Relaxed surfaces of CdIn2S4 (Fd-3m)

Miller indices refer to the conventional cell with roughly a = 10.8 Å. A slab's termination, or an adsorbate's site, needn't be the most stable one. Unless it was free, the lattice is the bulk crystal's, which may come from another functional.

A (311) slab (12 Cd, 24 In and 48 S atoms), relaxed in r2SCAN+rVV10 with the first 30 atoms held:
84
Lattice="13.3168 0 0 4.4389 14.7223 0 0 0 24.2151" pbc="T T F"
In 14.427 5.688 10.468
In 16.646 13.049 10.468
S 2.302 3.471 11.196
S 3.329 6.877 11.196
S 4.522 10.832 11.196
S 5.549 14.238 11.196
S 10.153 6.977 11.257
S 12.373 14.338 11.257
S 8.961 3.321 11.441
S 11.18 10.682 11.441
Cd 5.549 0.335 11.698
Cd 7.768 7.696 11.698
In 9.988 1.004 12.108
In 4.439 4.684 12.108
In 11.097 4.684 12.108
In 12.207 8.365 12.108
In 6.658 12.045 12.108
In 13.317 12.045 12.108
Cd 1.11 1.673 12.517
Cd 3.329 9.034 12.517
S 13.234 6.048 12.774
S 15.453 13.409 12.774
S 12.041 2.392 12.958
S 5.549 2.492 13.019
S 6.576 5.898 13.019
S 14.261 9.753 12.958
S 7.768 9.853 13.019
S 8.795 13.259 13.019
In 7.768 3.681 13.747
In 9.988 11.042 13.747
S 7.879 1.747 7.504
S 11.265 12.505 7.525
S 3.752 8.896 7.744
S 1.586 1.551 7.804
S 9.241 5.346 7.751
S 10.287 8.815 7.754
S 2.311 5.225 8.107
In 8.308 7.516 8.067
S 4.653 12.759 8.08
In 11.746 14.507 8.684
In 4.216 6.64 8.855
In 11.164 6.655 8.905
In 5.407 10.529 8.859
In 6.721 14.079 8.947
In 3.367 2.958 8.951
Cd 15.052 9.635 9.005
Cd 12.84 2.012 9.08
Cd 10.168 11.078 9.122
Cd 7.94 3.501 9.15
S 4.532 0.628 9.372
S 6.478 8.08 9.491
S 5.452 4.45 9.593
S 7.653 11.665 9.622
S 12.269 4.464 9.708
S 13.31 7.9 9.697
S 11.057 0.54 9.774
S 14.477 11.843 9.766
S 8.918 1.468 14.441
S 9.937 4.887 14.449
S 11.105 8.83 14.518
S 12.145 12.266 14.507
S 3.445 5.065 14.593
S 5.645 12.28 14.622
S 4.619 8.65 14.724
S 2.127 1.379 14.844
Cd 14.246 5.652 15.093
Cd 16.474 13.229 15.065
Cd 11.574 14.718 15.135
Cd 9.362 7.095 15.21
In 4.376 2.651 15.268
In 13.25 10.075 15.31
In 7.731 13.772 15.264
In 5.691 6.201 15.356
In 6.882 10.09 15.36
In 12.668 2.223 15.531
S 6.445 3.971 16.135
In 2.79 9.214 16.148
S 8.786 11.505 16.108
S 5.072 0.457 16.411
S 7.345 7.834 16.471
S 14.128 7.915 16.461
S 15.173 11.384 16.464
S 12.096 0.26 16.712
S 13.149 4.225 16.69

A (311) slab with H added as an adsorbate (12 Cd, 1 H, 24 In and 48 S atoms, net moment 1 μB), relaxed in r2SCAN+rVV10 with the first 45 atoms held:
85
Lattice="13.3168 0 0 4.4389 14.7223 0 0 0 24.2151" pbc="T T F"
S 7.879 1.747 6.254
S 11.265 12.505 6.275
S 9.241 5.346 6.501
S 10.287 8.815 6.504
S 3.752 8.896 6.494
S 1.586 1.551 6.554
In 8.308 7.516 6.817
S 4.653 12.759 6.83
S 2.311 5.225 6.857
In 11.746 14.507 7.434
In 4.216 6.64 7.605
In 5.407 10.529 7.609
In 3.367 2.958 7.701
In 11.164 6.655 7.655
In 6.721 14.079 7.697
Cd 12.84 2.012 7.83
Cd 15.052 9.635 7.755
Cd 7.94 3.501 7.9
Cd 10.168 11.078 7.872
S 4.532 0.628 8.122
S 6.478 8.08 8.241
S 5.452 4.45 8.343
S 13.31 7.9 8.447
S 7.653 11.665 8.372
S 11.057 0.54 8.524
S 12.269 4.464 8.458
S 14.477 11.843 8.516
In 14.427 5.688 9.218
In 16.646 13.049 9.218
S 2.302 3.471 9.946
S 3.329 6.877 9.946
S 4.522 10.832 9.946
S 5.549 14.238 9.946
S 10.153 6.977 10.007
S 12.373 14.338 10.007
S 8.961 3.321 10.191
S 11.18 10.682 10.191
Cd 5.549 0.335 10.448
Cd 7.768 7.696 10.448
In 9.988 1.004 10.858
In 4.439 4.684 10.858
In 11.097 4.684 10.858
In 12.207 8.365 10.858
In 6.658 12.045 10.858
In 13.317 12.045 10.858
Cd 1.369 1.59 11.435
Cd 3.437 9.008 11.353
S 13.234 6.067 11.53
S 12.201 2.391 11.599
S 14.33 9.71 11.637
S 15.442 13.396 11.561
S 5.595 2.504 11.669
S 6.663 5.838 11.659
S 7.825 9.846 11.668
S 8.84 13.206 11.666
In 7.852 3.578 12.617
In 10.043 11.022 12.574
S 9.08 1.431 13.253
S 10.07 4.779 13.279
S 3.494 5.019 13.319
S 11.225 8.821 13.279
S 12.248 12.171 13.281
S 5.702 12.311 13.353
S 4.595 8.657 13.578
S 2.291 1.297 13.738
Cd 16.573 13.04 13.776
Cd 14.313 5.743 13.868
Cd 11.771 14.565 13.901
In 4.506 2.588 13.965
In 11.924 2.806 14.027
In 5.729 6.267 13.96
Cd 9.572 7.096 14.008
In 6.843 9.981 13.986
In 13.601 9.988 14.021
In 7.909 13.746 13.959
S 6.512 4.001 14.823
S 8.753 11.437 14.818
S 5.292 0.406 15.115
S 7.475 7.759 15.123
S 11.888 0.521 15.154
S 15.327 11.373 15.246
S 14.272 7.93 15.262
S 13.286 4.139 15.416
H 13.173 0.65 15.54
In 3.114 9.146 15.677

A (311) slab with H added as an adsorbate (12 Cd, 1 H, 24 In and 48 S atoms, net moment 1 μB), relaxed in r2SCAN+rVV10 with the first 45 atoms held:
85
Lattice="13.3168 0 0 4.4389 14.7223 0 0 0 24.2151" pbc="T T F"
S 7.879 1.747 6.254
S 11.265 12.505 6.275
S 9.241 5.346 6.501
S 10.287 8.815 6.504
S 3.752 8.896 6.494
S 1.586 1.551 6.554
In 8.308 7.516 6.817
S 4.653 12.759 6.83
S 2.311 5.225 6.857
In 11.746 14.507 7.434
In 4.216 6.64 7.605
In 5.407 10.529 7.609
In 3.367 2.958 7.701
In 11.164 6.655 7.655
In 6.721 14.079 7.697
Cd 12.84 2.012 7.83
Cd 15.052 9.635 7.755
Cd 7.94 3.501 7.9
Cd 10.168 11.078 7.872
S 4.532 0.628 8.122
S 6.478 8.08 8.241
S 5.452 4.45 8.343
S 13.31 7.9 8.447
S 7.653 11.665 8.372
S 11.057 0.54 8.524
S 12.269 4.464 8.458
S 14.477 11.843 8.516
In 14.427 5.688 9.218
In 16.646 13.049 9.218
S 2.302 3.471 9.946
S 3.329 6.877 9.946
S 4.522 10.832 9.946
S 5.549 14.238 9.946
S 10.153 6.977 10.007
S 12.373 14.338 10.007
S 8.961 3.321 10.191
S 11.18 10.682 10.191
Cd 5.549 0.335 10.448
Cd 7.768 7.696 10.448
In 9.988 1.004 10.858
In 4.439 4.684 10.858
In 11.097 4.684 10.858
In 12.207 8.365 10.858
In 6.658 12.045 10.858
In 13.317 12.045 10.858
Cd 1.321 1.604 11.313
Cd 3.423 9.012 11.36
S 13.242 6.072 11.507
S 14.317 9.711 11.626
S 15.446 13.38 11.551
S 12.205 2.368 11.684
S 5.591 2.515 11.668
S 6.639 5.847 11.654
S 7.832 9.849 11.667
S 8.803 13.239 11.679
In 10.038 11.053 12.585
In 7.909 3.613 12.67
S 9.027 1.407 13.234
S 10.066 4.854 13.235
S 3.483 5.024 13.318
S 11.212 8.846 13.272
S 12.228 12.206 13.27
S 5.671 12.295 13.327
S 4.562 8.662 13.58
S 2.163 1.368 13.677
Cd 14.349 5.766 13.814
Cd 16.513 13.062 13.828
Cd 11.666 14.609 13.838
In 4.482 2.644 13.944
Cd 9.502 7.111 13.921
In 5.736 6.301 13.962
In 6.828 9.991 13.983
In 13.549 9.961 14.009
In 7.796 13.729 13.963
In 12.782 2.198 14.155
S 6.488 4.03 14.831
S 8.733 11.458 14.819
S 5.154 0.441 15.063
S 7.46 7.798 15.129
S 14.274 7.897 15.237
S 15.287 11.292 15.232
S 12.006 0.286 15.349
S 13.118 4.248 15.324
In 3.071 9.116 15.653
H 4.12 8.807 16.969

A (311) slab (12 Cd, 24 In and 48 S atoms), relaxed in r2SCAN+rVV10 with the first 45 atoms held:
84
Lattice="13.3168 0 0 4.4389 14.7223 0 0 0 24.2151" pbc="T T F"
S 7.879 1.747 6.254
S 11.265 12.505 6.275
S 9.241 5.346 6.501
S 10.287 8.815 6.504
S 3.752 8.896 6.494
S 1.586 1.551 6.554
In 8.308 7.516 6.817
S 4.653 12.759 6.83
S 2.311 5.225 6.857
In 11.746 14.507 7.434
In 4.216 6.64 7.605
In 5.407 10.529 7.609
In 3.367 2.958 7.701
In 11.164 6.655 7.655
In 6.721 14.079 7.697
Cd 12.84 2.012 7.83
Cd 15.052 9.635 7.755
Cd 7.94 3.501 7.9
Cd 10.168 11.078 7.872
S 4.532 0.628 8.122
S 6.478 8.08 8.241
S 5.452 4.45 8.343
S 13.31 7.9 8.447
S 7.653 11.665 8.372
S 11.057 0.54 8.524
S 12.269 4.464 8.458
S 14.477 11.843 8.516
In 14.427 5.688 9.218
In 16.646 13.049 9.218
S 2.302 3.471 9.946
S 3.329 6.877 9.946
S 4.522 10.832 9.946
S 5.549 14.238 9.946
S 10.153 6.977 10.007
S 12.373 14.338 10.007
S 8.961 3.321 10.191
S 11.18 10.682 10.191
Cd 5.549 0.335 10.448
Cd 7.768 7.696 10.448
In 9.988 1.004 10.858
In 4.439 4.684 10.858
In 11.097 4.684 10.858
In 12.207 8.365 10.858
In 6.658 12.045 10.858
In 13.317 12.045 10.858
Cd 3.336 9.039 11.235
Cd 1.26 1.621 11.336
S 13.239 6.08 11.51
S 15.444 13.371 11.554
S 5.601 2.516 11.674
S 6.642 5.846 11.651
S 14.272 9.72 11.739
S 7.825 9.847 11.669
S 8.792 13.252 11.684
S 12.176 2.384 11.777
In 10.009 11.093 12.54
In 7.927 3.583 12.653
S 9.045 1.394 13.241
S 10.045 4.872 13.238
S 3.497 5.043 13.33
S 11.117 8.851 13.275
S 5.672 12.272 13.342
S 12.184 12.251 13.273
S 4.641 8.637 13.426
S 2.208 1.361 13.654
Cd 14.258 5.637 13.813
Cd 16.484 13.232 13.831
In 4.466 2.619 13.942
Cd 9.416 7.09 13.943
Cd 11.654 14.678 13.894
In 5.764 6.19 13.974
In 6.902 10.065 14.005
In 7.784 13.765 13.971
In 13.281 10.04 14.077
In 12.698 2.222 14.311
S 6.517 3.965 14.846
S 8.787 11.497 14.833
In 2.827 9.187 14.876
S 5.155 0.44 15.12
S 7.372 7.82 15.144
S 14.169 7.885 15.216
S 15.209 11.355 15.222
S 12.211 0.234 15.498
S 13.278 4.196 15.473

A (311) slab (12 Cd, 24 In and 48 S atoms), relaxed in HSE06+D4 with the first 45 atoms held:
84
Lattice="13.3168 0 0 4.4389 14.7223 0 0 0 24.2151" pbc="T T F"
S 7.879 1.747 6.254
S 11.265 12.505 6.275
S 9.241 5.346 6.501
S 10.287 8.815 6.504
S 3.752 8.896 6.494
S 1.586 1.551 6.554
In 8.308 7.516 6.817
S 4.653 12.759 6.83
S 2.311 5.225 6.857
In 11.746 14.507 7.434
In 4.216 6.64 7.605
In 5.407 10.529 7.609
In 3.367 2.958 7.701
In 11.164 6.655 7.655
In 6.721 14.079 7.697
Cd 12.84 2.012 7.83
Cd 15.052 9.635 7.755
Cd 7.94 3.501 7.9
Cd 10.168 11.078 7.872
S 4.532 0.628 8.122
S 6.478 8.08 8.241
S 5.452 4.45 8.343
S 13.31 7.9 8.447
S 7.653 11.665 8.372
S 11.057 0.54 8.524
S 12.269 4.464 8.458
S 14.477 11.843 8.516
In 14.427 5.688 9.218
In 16.646 13.049 9.218
S 2.302 3.471 9.946
S 3.329 6.877 9.946
S 4.522 10.832 9.946
S 5.549 14.238 9.946
S 10.153 6.977 10.007
S 12.373 14.338 10.007
S 8.961 3.321 10.191
S 11.18 10.682 10.191
Cd 5.549 0.335 10.448
Cd 7.768 7.696 10.448
In 9.988 1.004 10.858
In 4.439 4.684 10.858
In 11.097 4.684 10.858
In 12.207 8.365 10.858
In 6.658 12.045 10.858
In 13.317 12.045 10.858
Cd 3.329 9.041 11.213
Cd 1.257 1.623 11.315
S 13.228 6.086 11.48
S 15.432 13.374 11.524
S 5.607 2.523 11.645
S 6.644 5.835 11.62
S 7.832 9.856 11.636
S 12.176 2.392 11.744
S 14.267 9.721 11.706
S 8.791 13.242 11.654
In 10.008 11.094 12.501
In 7.933 3.579 12.623
S 9.041 1.397 13.213
S 10.036 4.876 13.206
S 11.115 8.864 13.239
S 12.179 12.237 13.239
S 3.513 5.037 13.303
S 5.689 12.264 13.314
S 4.646 8.636 13.386
S 2.233 1.351 13.61
Cd 14.276 5.637 13.756
Cd 16.497 13.221 13.776
In 4.476 2.612 13.893
In 5.769 6.186 13.924
Cd 9.438 7.093 13.919
In 7.793 13.761 13.923
Cd 11.676 14.66 13.873
In 13.28 10.038 14.028
In 6.91 10.062 13.954
In 12.703 2.223 14.255
S 6.514 3.968 14.786
In 2.825 9.189 14.808
S 8.785 11.493 14.771
S 5.16 0.435 15.058
S 7.37 7.82 15.079
S 14.176 7.895 15.145
S 15.201 11.344 15.151
S 12.216 0.236 15.427
S 13.287 4.194 15.404

A (311) slab with H added as an adsorbate (12 Cd, 1 H, 24 In and 48 S atoms, net moment 1 μB), relaxed in HSE06+D4 with the first 45 atoms held:
85
Lattice="13.3168 0 0 4.4389 14.7223 0 0 0 24.2151" pbc="T T F"
S 7.879 1.747 6.254
S 11.265 12.505 6.275
S 9.241 5.346 6.501
S 10.287 8.815 6.504
S 3.752 8.896 6.494
S 1.586 1.551 6.554
In 8.308 7.516 6.817
S 4.653 12.759 6.83
S 2.311 5.225 6.857
In 11.746 14.507 7.434
In 4.216 6.64 7.605
In 5.407 10.529 7.609
In 3.367 2.958 7.701
In 11.164 6.655 7.655
In 6.721 14.079 7.697
Cd 12.84 2.012 7.83
Cd 15.052 9.635 7.755
Cd 7.94 3.501 7.9
Cd 10.168 11.078 7.872
S 4.532 0.628 8.122
S 6.478 8.08 8.241
S 5.452 4.45 8.343
S 13.31 7.9 8.447
S 7.653 11.665 8.372
S 11.057 0.54 8.524
S 12.269 4.464 8.458
S 14.477 11.843 8.516
In 14.427 5.688 9.218
In 16.646 13.049 9.218
S 2.302 3.471 9.946
S 3.329 6.877 9.946
S 4.522 10.832 9.946
S 5.549 14.238 9.946
S 10.153 6.977 10.007
S 12.373 14.338 10.007
S 8.961 3.321 10.191
S 11.18 10.682 10.191
Cd 5.549 0.335 10.448
Cd 7.768 7.696 10.448
In 9.988 1.004 10.858
In 4.439 4.684 10.858
In 11.097 4.684 10.858
In 12.207 8.365 10.858
In 6.658 12.045 10.858
In 13.317 12.045 10.858
Cd 3.432 9.01 11.332
Cd 1.362 1.593 11.413
S 13.227 6.073 11.502
S 15.434 13.4 11.535
S 12.2 2.402 11.572
S 5.601 2.511 11.636
S 6.668 5.825 11.622
S 14.327 9.711 11.601
S 7.832 9.852 11.632
S 8.843 13.194 11.633
In 10.046 11.018 12.534
In 7.86 3.57 12.579
S 9.075 1.43 13.22
S 11.228 8.827 13.248
S 10.075 4.769 13.252
S 3.521 5.013 13.292
S 12.251 12.154 13.251
S 5.722 12.303 13.322
S 4.621 8.649 13.535
S 2.324 1.288 13.694
Cd 16.603 13.041 13.716
Cd 14.343 5.743 13.807
In 4.525 2.574 13.914
In 5.75 6.26 13.905
In 6.86 9.969 13.933
In 7.929 13.746 13.907
Cd 11.806 14.542 13.882
In 11.945 2.82 13.986
Cd 9.607 7.083 13.982
In 13.612 9.991 13.971
S 6.52 3.996 14.758
S 8.753 11.434 14.754
S 5.309 0.397 15.053
S 11.893 0.532 15.085
S 7.488 7.751 15.054
S 14.292 7.94 15.191
S 15.351 11.363 15.17
S 13.325 4.137 15.354
H 13.157 0.675 15.525
In 3.127 9.145 15.604
